Relaxed structures: F-43m GaAs(111)B on Pnma YCuS2(001)

8 cells of GaAs(111)B on 2 of YCuS2(001), with [10-1] along [010]; the film is strained by −1.6% and −3.2% in the plane and +1.2% along its normal. The learned potential PET-MAD placed the film on the substrate, for up to three pairs of terminations. DFT then relaxed up to 6 Å on each side of the interface, with the rest of the substrate held and the rest of the film rigid, and the same atoms of each slab alone.

The interface (56 As, 24 Cu, 56 Ga, 48 S and 24 Y atoms), relaxed in r2SCAN+rVV10:
208
Lattice="7.8602 0 0 0 13.3977 0 0 0 56" pbc="T T F"
Cu 2.939 6.168 6.952
Cu 6.869 6.168 6.952
S 2.943 3.986 7.249
S 6.873 3.986 7.249
S 0.977 7.311 7.342
S 4.907 7.311 7.342
Y 0.978 4.747 8.762
Y 4.908 4.747 8.762
Y 2.943 8.264 9.024
Y 6.873 8.264 9.024
Cu 0.983 0.521 10.091
Cu 4.913 0.521 10.091
S 0.977 9.412 10.385
S 4.907 9.412 10.385
S 0.981 2.71 10.534
S 4.911 2.71 10.534
S 2.945 6.092 10.482
S 6.875 6.092 10.482
S 2.948 12.848 10.465
S 6.878 12.848 10.465
Cu 0.977 7.266 11.276
Cu 4.907 7.266 11.276
Y 0.982 11.582 12.009
Y 4.912 11.582 12.009
Y 2.946 1.8 12.098
Y 6.876 1.8 12.098
Cu 2.948 6.092 12.821
Cu 6.878 6.092 12.821
S 2.948 10.664 13.541
S 6.878 10.664 13.541
S 0.983 0.514 13.594
S 4.913 0.514 13.594
S 0.983 7.213 13.62
S 4.913 7.213 13.62
S 2.948 3.965 13.673
S 6.878 3.965 13.673
Cu 2.948 12.78 14.398
Cu 6.878 12.78 14.398
Y 2.948 8.492 15.136
Y 6.878 8.492 15.136
Y 0.983 4.905 15.192
Y 4.913 4.905 15.192
Cu 0.983 0.618 15.93
Cu 4.913 0.618 15.93
S 2.948 6.185 16.709
S 6.878 6.185 16.709
S 0.983 9.433 16.656
S 4.913 9.433 16.656
S 2.948 12.884 16.734
S 6.878 12.884 16.734
S 0.983 2.734 16.788
S 4.913 2.734 16.788
Cu 0.983 7.317 17.513
Cu 4.913 7.317 17.513
Y 2.948 1.793 18.307
Y 6.878 1.793 18.307
Y 0.983 11.604 18.251
Y 4.913 11.604 18.251
Cu 2.948 6.081 19.045
Cu 6.878 6.081 19.045
S 0.983 0.514 19.823
S 4.913 0.514 19.823
S 0.983 7.213 19.849
S 4.913 7.213 19.849
S 2.948 10.664 19.77
S 6.878 10.664 19.77
S 2.948 3.965 19.902
S 6.878 3.965 19.902
Cu 2.945 12.806 20.572
Cu 6.874 12.796 20.603
Y 2.952 8.478 21.338
Y 6.874 8.478 21.337
Y 0.983 4.878 21.449
Y 4.912 4.882 21.45
Cu 0.946 0.703 22.134
Cu 4.929 0.72 22.159
S 0.983 9.409 22.838
S 4.913 9.413 22.886
S 3.009 12.87 22.897
S 6.83 12.909 22.932
S 2.948 6.17 22.991
S 6.879 6.167 22.994
S 1.009 2.751 23.147
S 4.901 2.779 23.169
Cu 0.982 7.219 23.346
Cu 4.914 7.215 23.365
Y 0.978 11.669 24.296
Y 4.934 11.546 24.521
Y 2.963 1.561 24.55
Y 6.883 1.725 24.64
S 2.818 10.488 25.881
S 7.026 10.502 25.903
S 4.913 0.349 26.028
S 0.998 0.42 25.981
Cu 2.917 12.647 26.783
Cu 6.924 12.669 26.771
Ga 6.905 3.582 27.243
Ga 1.006 10.098 27.208
As 2.995 5.985 28.745
As 6.841 5.844 28.915
As 4.923 9.288 28.868
As 0.918 2.699 29.036
As 4.985 2.701 29.007
As 2.946 12.706 29.136
As 6.889 12.683 29.123
As 0.988 9.326 29.42
Ga 1.029 6.817 29.848
Ga 2.963 3.823 29.876
Ga 4.871 7.033 29.893
Ga 0.972 0.425 29.998
Ga 4.933 0.439 29.956
Ga 3.136 10.428 30.029
Ga 6.705 10.417 30.035
Ga 6.868 3.728 30.177
As 0.986 0.396 32.441
As 4.919 0.396 32.419
As 2.954 3.736 32.377
As 0.983 7.079 32.362
As 4.922 7.078 32.383
As 6.882 3.738 32.548
As 2.961 10.435 32.46
As 6.875 10.435 32.461
Ga 2.953 1.484 33.305
Ga 6.883 1.484 33.305
Ga 0.988 4.834 33.305
Ga 4.918 4.834 33.305
Ga 2.953 8.183 33.305
Ga 6.883 8.183 33.305
Ga 0.988 11.533 33.305
Ga 4.918 11.533 33.305
As 2.953 1.493 35.749
As 6.883 1.493 35.749
As 0.988 4.842 35.749
As 4.918 4.842 35.749
As 2.953 8.192 35.749
As 6.883 8.192 35.749
As 0.988 11.541 35.749
As 4.918 11.541 35.749
Ga 0.988 2.601 36.607
Ga 4.918 2.601 36.607
Ga 2.953 5.95 36.607
Ga 6.883 5.95 36.607
Ga 0.988 9.3 36.607
Ga 4.918 9.3 36.607
Ga 2.953 12.649 36.607
Ga 6.883 12.649 36.607
As 0.988 2.609 39.051
As 4.918 2.609 39.051
As 2.953 5.959 39.051
As 6.883 5.959 39.051
As 0.988 9.308 39.051
As 4.918 9.308 39.051
As 2.953 12.658 39.051
As 6.883 12.658 39.051
Ga 0.988 0.368 39.909
Ga 4.918 0.368 39.909
Ga 2.953 3.717 39.909
Ga 6.883 3.717 39.909
Ga 0.988 7.067 39.909
Ga 4.918 7.067 39.909
Ga 2.953 10.416 39.909
Ga 6.883 10.416 39.909
As 0.988 0.376 42.353
As 4.918 0.376 42.353
As 2.953 3.726 42.353
As 6.883 3.726 42.353
As 0.988 7.075 42.353
As 4.918 7.075 42.353
As 2.953 10.425 42.353
As 6.883 10.425 42.353
Ga 2.953 1.484 43.211
Ga 6.883 1.484 43.211
Ga 0.988 4.834 43.211
Ga 4.918 4.834 43.211
Ga 2.953 8.183 43.211
Ga 6.883 8.183 43.211
Ga 0.988 11.533 43.211
Ga 4.918 11.533 43.211
As 2.952 1.49 45.64
As 0.995 4.822 45.638
As 4.911 4.823 45.639
As 6.882 8.188 45.64
As 0.981 11.522 45.639
As 4.925 11.521 45.638
As 6.882 1.474 45.665
As 2.952 8.173 45.665
Ga 0.993 2.587 46.548
Ga 6.883 5.934 46.462
Ga 4.923 9.286 46.548
Ga 2.953 12.632 46.462
Ga 4.909 2.587 46.551
Ga 2.952 5.918 46.551
Ga 0.979 9.286 46.551
Ga 6.882 12.617 46.551
As 1.257 2.738 49.025
As 4.633 2.74 49.027
As 2.945 5.57 49.024
As 6.875 5.923 48.953
As 0.703 9.439 49.027
As 5.187 9.437 49.025
As 6.875 12.269 49.024
As 2.945 12.622 48.953
Ga 0.823 0.41 49.117
Ga 5.067 0.412 49.115
Ga 6.875 3.504 49.114
Ga 1.137 7.11 49.115
Ga 4.753 7.109 49.117
Ga 2.945 10.202 49.114

The strained slab of F-43m GaAs(111)B alone (56 As and 56 Ga atoms), relaxed in r2SCAN+rVV10:
112
Lattice="7.8602 0 0 0 13.3977 0 0 0 34.56" pbc="T T F"
Ga 4.921 4.848 6.69
Ga 0.991 11.545 6.693
As 0.991 2.631 7.669
As 4.921 9.33 7.668
As 4.922 2.723 7.987
As 3.063 5.921 7.97
As 6.778 5.921 7.972
As 0.992 9.422 7.99
As 2.848 12.619 7.972
As 6.993 12.619 7.97
Ga 4.92 0.366 8.492
Ga 0.99 7.063 8.493
Ga 0.99 0.555 8.864
Ga 2.816 3.651 8.859
Ga 7.027 3.65 8.86
Ga 4.92 7.253 8.864
Ga 3.099 10.349 8.861
Ga 6.745 10.349 8.86
As 4.92 0.367 11.087
As 0.99 7.066 11.088
As 0.99 0.376 11.278
As 2.951 3.72 11.279
As 6.888 3.72 11.279
As 4.92 7.075 11.279
As 2.958 10.419 11.28
As 6.881 10.419 11.28
Ga 2.954 1.475 12.087
Ga 6.885 1.475 12.087
Ga 0.99 4.825 12.087
Ga 4.92 4.825 12.087
Ga 2.954 8.174 12.087
Ga 6.885 8.174 12.087
Ga 0.99 11.523 12.087
Ga 4.92 11.523 12.087
As 2.955 1.484 14.531
As 6.885 1.484 14.531
As 0.99 4.833 14.531
As 4.92 4.833 14.531
As 2.955 8.183 14.531
As 6.885 8.183 14.531
As 0.99 11.532 14.531
As 4.92 11.532 14.531
Ga 0.99 2.592 15.389
Ga 4.92 2.592 15.389
Ga 2.954 5.941 15.389
Ga 6.885 5.941 15.389
Ga 0.99 9.291 15.389
Ga 4.92 9.291 15.389
Ga 2.954 12.64 15.389
Ga 6.885 12.64 15.389
As 0.99 2.6 17.833
As 4.92 2.6 17.833
As 2.955 5.95 17.833
As 6.885 5.95 17.833
As 0.99 9.299 17.833
As 4.92 9.299 17.833
As 2.955 12.648 17.833
As 6.885 12.648 17.833
Ga 0.99 0.359 18.691
Ga 4.92 0.359 18.691
Ga 2.954 3.708 18.691
Ga 6.885 3.708 18.691
Ga 0.99 7.058 18.691
Ga 4.92 7.058 18.691
Ga 2.954 10.407 18.691
Ga 6.885 10.407 18.691
As 0.99 0.367 21.135
As 4.92 0.367 21.135
As 2.955 3.717 21.135
As 6.885 3.717 21.135
As 0.99 7.066 21.135
As 4.92 7.066 21.135
As 2.955 10.415 21.135
As 6.885 10.415 21.135
Ga 2.954 1.475 21.993
Ga 6.885 1.475 21.993
Ga 0.99 4.825 21.993
Ga 4.92 4.825 21.993
Ga 2.954 8.174 21.993
Ga 6.885 8.174 21.993
Ga 0.99 11.523 21.993
Ga 4.92 11.523 21.993
As 2.954 1.481 24.422
As 6.883 1.465 24.448
As 0.997 4.813 24.421
As 4.912 4.814 24.421
As 2.953 8.164 24.448
As 6.884 8.179 24.422
As 0.982 11.513 24.421
As 4.927 11.512 24.421
Ga 6.885 5.925 25.244
Ga 2.955 12.623 25.244
Ga 0.995 2.578 25.331
Ga 4.911 2.578 25.333
Ga 2.953 5.909 25.334
Ga 0.981 9.277 25.333
Ga 4.925 9.277 25.331
Ga 6.883 12.608 25.334
As 6.877 5.914 27.736
As 2.947 12.613 27.736
As 1.259 2.729 27.807
As 4.635 2.731 27.809
As 2.946 5.561 27.806
As 0.705 9.43 27.809
As 5.189 9.428 27.807
As 6.877 12.26 27.806
Ga 0.825 0.401 27.9
Ga 5.069 0.402 27.898
Ga 6.877 3.494 27.897
Ga 1.139 7.101 27.898
Ga 4.755 7.1 27.9
Ga 2.947 10.193 27.897

The interface (56 As, 24 Cu, 56 Ga, 48 S and 24 Y atoms), relaxed in r2SCAN+rVV10:
208
Lattice="7.8602 0 0 0 13.3977 0 0 0 60.48" pbc="T T F"
Cu 2.939 6.168 7.805
Cu 6.869 6.168 7.805
S 2.943 3.986 8.102
S 6.873 3.986 8.102
S 0.977 7.311 8.195
S 4.907 7.311 8.195
Y 0.978 4.747 9.616
Y 4.908 4.747 9.616
Y 2.943 8.264 9.877
Y 6.873 8.264 9.877
Cu 0.983 0.521 10.944
Cu 4.913 0.521 10.944
S 0.977 9.412 11.238
S 4.907 9.412 11.238
S 2.945 6.092 11.335
S 6.875 6.092 11.335
S 2.948 12.848 11.318
S 6.878 12.848 11.318
S 0.981 2.71 11.387
S 4.911 2.71 11.387
Cu 0.977 7.266 12.129
Cu 4.907 7.266 12.129
Y 0.982 11.582 12.863
Y 4.912 11.582 12.863
Y 2.946 1.8 12.951
Y 6.876 1.8 12.951
Cu 2.948 6.092 13.675
Cu 6.878 6.092 13.675
S 0.983 0.514 14.447
S 4.913 0.514 14.447
S 2.948 10.664 14.394
S 6.878 10.664 14.394
S 2.948 3.965 14.526
S 6.878 3.965 14.526
S 0.983 7.213 14.473
S 4.913 7.213 14.473
Cu 2.948 12.78 15.251
Cu 6.878 12.78 15.251
Y 0.983 4.905 16.046
Y 4.913 4.905 16.046
Y 2.948 8.492 15.989
Y 6.878 8.492 15.989
Cu 0.983 0.618 16.784
Cu 4.913 0.618 16.784
S 0.983 9.433 17.509
S 4.913 9.433 17.509
S 0.983 2.734 17.641
S 4.913 2.734 17.641
S 2.948 6.185 17.562
S 6.878 6.185 17.562
S 2.948 12.884 17.587
S 6.878 12.884 17.587
Cu 0.983 7.317 18.366
Cu 4.913 7.317 18.366
Y 0.983 11.604 19.104
Y 4.913 11.604 19.104
Y 2.948 1.793 19.16
Y 6.878 1.793 19.16
Cu 2.948 6.081 19.898
Cu 6.878 6.081 19.898
S 2.948 10.664 20.623
S 6.878 10.664 20.623
S 0.983 0.514 20.677
S 4.913 0.514 20.677
S 0.983 7.213 20.702
S 4.913 7.213 20.702
S 2.948 3.965 20.755
S 6.878 3.965 20.755
Cu 2.946 12.791 21.464
Cu 6.877 12.791 21.464
Y 2.948 8.5 22.217
Y 6.877 8.5 22.217
Y 0.983 4.888 22.289
Y 4.913 4.888 22.289
Cu 0.981 0.573 23.014
Cu 4.912 0.574 23.011
S 0.982 9.415 23.757
S 4.912 9.419 23.757
S 2.947 12.788 23.792
S 6.877 12.788 23.792
S 0.982 2.705 23.932
S 4.912 2.704 23.931
S 2.948 6.159 23.85
S 6.877 6.159 23.85
Cu 0.982 7.217 24.209
Cu 4.912 7.221 24.208
Y 2.946 1.537 25.294
Y 6.877 1.537 25.294
Y 0.982 11.48 25.521
Y 4.912 11.492 25.523
S 0.982 0.533 26.916
S 4.911 0.554 26.911
S 2.949 10.649 26.993
S 6.874 10.649 26.994
Cu 2.946 12.82 27.642
Cu 6.877 12.821 27.641
As 0.979 2.885 29.834
As 4.908 9.54 29.822
As 3.027 6.333 29.85
As 6.791 6.334 29.851
As 2.857 13.024 30.016
As 6.962 13.023 30.016
Ga 0.979 6.952 30.949
Ga 4.909 0.265 31.042
Ga 0.979 0.784 31.032
Ga 2.531 4.297 30.988
Ga 7.287 4.297 30.989
Ga 4.909 7.399 30.991
Ga 3.388 10.915 31.02
Ga 6.43 10.915 31.02
As 0.978 0.702 33.443
As 4.908 0.729 33.424
As 2.971 4.032 33.382
As 6.846 4.032 33.382
As 0.978 7.43 33.365
As 4.908 7.395 33.417
As 2.914 10.72 33.403
As 6.902 10.72 33.403
Ga 0.978 5.157 34.23
Ga 4.908 11.839 34.244
Ga 2.927 1.804 34.27
Ga 6.89 1.804 34.27
Ga 4.908 5.17 34.258
Ga 2.956 8.477 34.263
Ga 6.861 8.477 34.263
Ga 0.978 11.861 34.261
As 2.944 1.8 36.701
As 6.874 1.8 36.701
As 0.979 5.15 36.701
As 4.909 5.15 36.701
As 2.944 8.499 36.701
As 6.874 8.499 36.701
As 0.979 11.849 36.701
As 4.909 11.849 36.701
Ga 0.979 2.908 37.558
Ga 4.909 2.908 37.558
Ga 2.943 6.258 37.558
Ga 6.874 6.258 37.558
Ga 0.979 9.607 37.558
Ga 4.909 9.607 37.558
Ga 2.943 12.957 37.558
Ga 6.874 12.957 37.558
As 0.979 2.917 40.002
As 4.909 2.917 40.002
As 2.944 6.266 40.002
As 6.874 6.266 40.002
As 0.979 9.616 40.002
As 4.909 9.616 40.002
As 2.944 12.965 40.002
As 6.874 12.965 40.002
Ga 0.979 0.675 40.86
Ga 4.909 0.675 40.86
Ga 2.943 4.025 40.86
Ga 6.874 4.025 40.86
Ga 0.979 7.374 40.86
Ga 4.909 7.374 40.86
Ga 2.943 10.724 40.86
Ga 6.874 10.724 40.86
As 0.979 0.684 43.304
As 4.909 0.684 43.304
As 2.944 4.033 43.304
As 6.874 4.033 43.304
As 0.979 7.383 43.304
As 4.909 7.383 43.304
As 2.944 10.732 43.304
As 6.874 10.732 43.304
Ga 2.943 1.792 44.162
Ga 6.874 1.792 44.162
Ga 0.979 5.141 44.162
Ga 4.909 5.141 44.162
Ga 2.943 8.491 44.162
Ga 6.874 8.491 44.162
Ga 0.979 11.84 44.162
Ga 4.909 11.84 44.162
As 2.944 1.8 46.606
As 6.874 1.8 46.606
As 0.979 5.15 46.606
As 4.909 5.15 46.606
As 2.944 8.499 46.606
As 6.874 8.499 46.606
As 0.979 11.849 46.606
As 4.909 11.849 46.606
Ga 4.908 2.901 47.125
Ga 0.978 9.6 47.125
Ga 0.979 2.935 47.573
Ga 2.918 6.242 47.57
Ga 6.898 6.241 47.568
Ga 4.909 9.634 47.573
Ga 2.968 12.94 47.568
Ga 6.848 12.94 47.57
As 4.902 2.882 49.406
As 0.972 9.581 49.406
As 0.973 3.016 50.143
As 2.854 6.192 50.139
As 6.952 6.191 50.135
As 4.903 9.715 50.143
As 3.022 12.89 50.135
As 6.785 12.89 50.139
Ga 0.973 0.663 50.334
Ga 4.903 7.362 50.334
Ga 4.903 1.006 50.897
Ga 3.267 3.821 50.893
Ga 6.539 3.822 50.89
Ga 0.973 7.705 50.897
Ga 2.609 10.521 50.89
Ga 7.197 10.52 50.893
As 4.905 2.882 52.648
As 0.975 9.581 52.648

The strained slab of F-43m GaAs(111)B alone (56 As and 56 Ga atoms), relaxed in r2SCAN+rVV10:
112
Lattice="7.8602 0 0 0 13.3977 0 0 0 35.84" pbc="T T F"
As 0.976 2.844 6.567
As 3.02 6.325 6.572
As 6.792 6.325 6.572
As 4.906 9.542 6.566
As 2.862 13.024 6.573
As 6.95 13.024 6.572
Ga 4.906 0.227 7.673
Ga 0.976 0.691 7.701
Ga 2.521 4.275 7.685
Ga 7.291 4.275 7.685
Ga 0.976 6.926 7.673
Ga 4.906 7.389 7.701
Ga 3.361 10.973 7.685
Ga 6.451 10.973 7.684
As 0.975 0.69 10.118
As 4.905 0.73 10.072
As 2.973 4.019 10.076
As 6.837 4.019 10.075
As 0.975 7.429 10.072
As 4.905 7.389 10.118
As 2.907 10.717 10.075
As 6.903 10.717 10.076
Ga 2.923 1.782 10.948
Ga 6.886 1.783 10.948
Ga 0.975 5.145 10.912
Ga 4.905 5.161 10.946
Ga 2.956 8.481 10.948
Ga 6.853 8.481 10.948
Ga 4.905 11.844 10.912
Ga 0.975 11.86 10.946
As 2.938 1.791 13.383
As 6.868 1.791 13.383
As 0.973 5.14 13.383
As 4.903 5.14 13.383
As 2.938 8.489 13.383
As 6.868 8.489 13.383
As 0.973 11.839 13.383
As 4.903 11.839 13.383
Ga 0.973 2.899 14.241
Ga 4.903 2.899 14.241
Ga 2.938 6.248 14.241
Ga 6.868 6.248 14.241
Ga 0.973 9.597 14.241
Ga 4.903 9.597 14.241
Ga 2.938 12.947 14.241
Ga 6.868 12.947 14.241
As 0.973 2.907 16.685
As 4.903 2.907 16.685
As 2.938 6.256 16.685
As 6.868 6.256 16.685
As 0.973 9.606 16.685
As 4.903 9.606 16.685
As 2.938 12.955 16.685
As 6.868 12.955 16.685
Ga 0.973 0.666 17.542
Ga 4.903 0.666 17.542
Ga 2.938 4.015 17.542
Ga 6.868 4.015 17.542
Ga 0.973 7.364 17.542
Ga 4.903 7.364 17.542
Ga 2.938 10.714 17.542
Ga 6.868 10.714 17.542
As 0.973 0.674 19.986
As 4.903 0.674 19.986
As 2.938 4.024 19.986
As 6.868 4.024 19.986
As 0.973 7.373 19.986
As 4.903 7.373 19.986
As 2.938 10.722 19.986
As 6.868 10.722 19.986
Ga 2.938 1.782 20.844
Ga 6.868 1.782 20.844
Ga 0.973 5.131 20.844
Ga 4.903 5.131 20.844
Ga 2.938 8.481 20.844
Ga 6.868 8.481 20.844
Ga 0.973 11.83 20.844
Ga 4.903 11.83 20.844
As 2.938 1.791 23.288
As 6.868 1.791 23.288
As 0.973 5.14 23.288
As 4.903 5.14 23.288
As 2.938 8.489 23.288
As 6.868 8.489 23.288
As 0.973 11.839 23.288
As 4.903 11.839 23.288
Ga 4.902 2.892 23.807
Ga 0.972 9.591 23.807
Ga 0.973 2.925 24.256
Ga 2.913 6.232 24.252
Ga 6.893 6.231 24.25
Ga 4.903 9.624 24.256
Ga 2.962 12.93 24.25
Ga 6.843 12.931 24.252
As 4.896 2.872 26.088
As 0.966 9.571 26.088
As 0.967 3.006 26.826
As 2.849 6.182 26.822
As 6.947 6.182 26.818
As 4.897 9.705 26.826
As 3.017 12.881 26.818
As 6.779 12.881 26.822
Ga 0.967 0.653 27.016
Ga 4.897 7.352 27.016
Ga 4.898 0.996 27.579
Ga 3.261 3.812 27.575
Ga 6.534 3.813 27.572
Ga 0.968 7.695 27.579
Ga 2.603 10.511 27.572
Ga 7.191 10.51 27.575
As 4.9 2.873 29.33
As 0.97 9.571 29.33
